Relaxed point defects in Sr3TeBe4N4 (P4/nbm)

Each is one defect in a periodic cell, named by the atoms that it adds and removes. Nearby atoms may have rearranged, and its site needn't be the most stable one. Unless it was free, the lattice is the bulk crystal's, which may come from another functional.

One N vacancy (Be64N63Sr48Te16), relaxed in r2SCAN:
191
Lattice="11.2418 0 0 0 11.2418 0 0 0 23.1272" pbc="T T T"
Be 2.105 0.712 1.891
Be 7.714 0.714 1.89
N 3.755 0.933 1.89
N 9.378 0.947 1.891
N 0.965 1.892 1.889
N 6.558 1.869 1.887
Be 4.904 2.084 1.891
Be 10.52 2.089 1.892
Be 0.664 3.475 1.886
Be 6.335 3.519 1.891
N 4.652 3.746 1.89
N 10.323 3.776 1.889
N 7.488 4.669 1.89
Be 3.615 4.941 1.889
Be 9.143 4.915 1.891
Be 7.707 6.332 1.891
Be 2.131 6.425 1.889
N 3.734 6.545 1.886
N 9.364 6.566 1.89
N 0.936 7.462 1.89
N 6.551 7.478 1.887
Be 4.911 7.722 1.89
Be 10.515 7.714 1.891
Be 0.708 9.146 1.891
Be 6.332 9.143 1.89
N 4.668 9.361 1.887
N 10.3 9.368 1.887
N 1.859 10.298 1.89
N 7.487 10.297 1.89
Be 3.521 10.518 1.891
Be 9.145 10.524 1.89
Sr 8.421 2.807 3.81
Sr 5.641 5.619 3.836
Sr 8.423 8.432 3.801
Sr 2.809 8.451 3.836
Sr 5.621 11.234 3.801
Sr 11.238 11.232 3.81
Sr 2.844 2.765 3.855
Sr 11.196 5.654 3.855
Be 3.525 0.702 5.703
Be 9.141 0.71 5.682
N 1.863 0.948 5.675
N 7.482 0.947 5.667
N 4.671 1.859 5.686
N 10.291 1.86 5.669
Be 0.709 2.097 5.68
Be 6.331 2.095 5.684
Be 4.913 3.521 5.699
Be 10.528 3.519 5.68
N 0.947 3.757 5.657
N 6.571 3.757 5.677
N 3.76 4.669 5.678
N 9.379 4.674 5.675
Be 2.097 4.908 5.67
Be 7.721 4.906 5.695
Be 3.52 6.33 5.69
Be 9.133 6.336 5.703
N 1.858 6.57 5.678
N 7.478 6.567 5.681
N 4.671 7.481 5.671
N 10.29 7.482 5.686
Be 0.711 7.723 5.699
Be 6.331 7.721 5.691
Be 4.911 9.142 5.691
Be 10.526 9.142 5.684
N 0.946 9.381 5.677
N 6.568 9.379 5.682
N 3.756 10.288 5.681
N 9.378 10.292 5.667
Be 2.096 10.532 5.695
Be 7.719 10.529 5.683
Sr 5.627 -0.001 7.593
Sr 11.238 0.001 7.59
Sr 2.808 2.815 7.598
Sr 8.433 2.807 7.59
Sr 0.005 5.618 7.598
Sr 5.622 5.623 7.6
Sr 2.813 8.433 7.6
Sr 8.43 8.437 7.593
Te 2.812 0.002 9.531
Te 8.432 0.001 9.536
Te 0 2.811 9.531
Te 5.622 2.811 9.535
Te 2.811 5.622 9.539
Te 8.433 5.622 9.531
Te 0.001 8.433 9.535
Te 5.621 8.432 9.538
Sr 0.002 0.001 11.571
Sr 5.622 0.001 11.572
Sr 2.812 2.811 11.574
Sr 8.432 2.812 11.571
Sr 0.001 5.622 11.574
Sr 5.623 5.622 11.575
Sr 2.811 8.433 11.575
Sr 8.432 8.432 11.572
Te 2.811 0.001 13.596
Te 8.434 0.002 13.598
Te 0.002 2.812 13.596
Te 5.622 2.811 13.598
Te 2.812 5.622 13.6
Te 8.432 5.621 13.596
Te 0.001 8.432 13.598
Te 5.623 8.433 13.599
Sr 0.001 0.001 15.552
Sr 5.622 0.001 15.552
Sr 2.812 2.81 15.551
Sr 8.432 2.812 15.552
Sr 0 5.623 15.551
Sr 5.623 5.621 15.551
Sr 2.811 8.433 15.551
Sr 8.433 8.432 15.552
Be 2.1 0.712 17.45
Be 7.721 0.712 17.447
Be 10.531 2.1 17.45
Be 0.712 3.522 17.446
Be 3.523 4.911 17.447
Be 9.143 4.91 17.45
Be 2.1 6.333 17.447
Be 7.722 6.333 17.449
Be 4.911 7.722 17.447
Be 6.333 9.143 17.447
Be 3.523 10.532 17.449
Be 9.143 10.532 17.447
N 3.76 0.95 17.457
N 9.381 0.949 17.458
N 0.949 1.863 17.457
N 6.571 1.863 17.458
Be 4.911 2.1 17.451
Be 6.333 3.522 17.45
N 4.673 3.76 17.458
N 10.294 3.76 17.457
N 1.863 4.673 17.455
N 7.484 4.673 17.458
N 3.76 6.571 17.456
N 9.381 6.57 17.457
N 0.949 7.484 17.458
N 6.57 7.484 17.456
Be 10.531 7.721 17.451
Be 0.712 9.144 17.45
N 4.673 9.381 17.456
N 10.294 9.381 17.458
N 1.863 10.294 17.458
N 7.484 10.294 17.454
Sr 5.627 -0.001 19.326
Sr 11.239 0.001 19.327
Sr 2.808 2.815 19.321
Sr 8.432 2.807 19.327
Sr 0.004 5.618 19.321
Sr 5.622 5.624 19.321
Sr 2.814 8.432 19.321
Sr 8.431 8.437 19.326
Be 3.529 0.705 21.215
Be 9.144 0.713 21.235
N 1.87 0.944 21.239
N 7.488 0.943 21.245
N 4.677 1.865 21.232
N 10.298 1.867 21.243
Be 0.712 2.096 21.237
Be 6.334 2.094 21.234
Be 4.912 3.525 21.221
Be 10.527 3.522 21.237
N 6.566 3.752 21.239
N 3.756 4.676 21.239
N 9.376 4.68 21.239
Be 2.097 4.907 21.246
Be 7.72 4.905 21.223
Be 3.523 6.334 21.231
Be 9.137 6.339 21.215
N 1.865 6.566 21.239
N 7.484 6.562 21.229
N 4.677 7.488 21.246
N 10.297 7.488 21.232
Be 0.714 7.722 21.221
Be 6.335 7.72 21.227
Be 4.91 9.145 21.227
Be 10.525 9.145 21.234
N 0.942 9.376 21.239
N 6.565 9.375 21.233
N 3.752 10.295 21.229
N 9.374 10.298 21.245
Be 2.095 10.531 21.223
Be 7.718 10.528 21.234
N 0.943 3.753 21.257
Sr 2.844 2.766 23.063
Sr 8.423 2.807 23.108
Sr 5.643 5.622 23.082
Sr 11.197 5.654 23.063
Sr 8.425 8.433 23.117
Sr 2.811 8.453 23.082
Sr 5.623 11.235 23.117
Sr 11.239 11.233 23.108
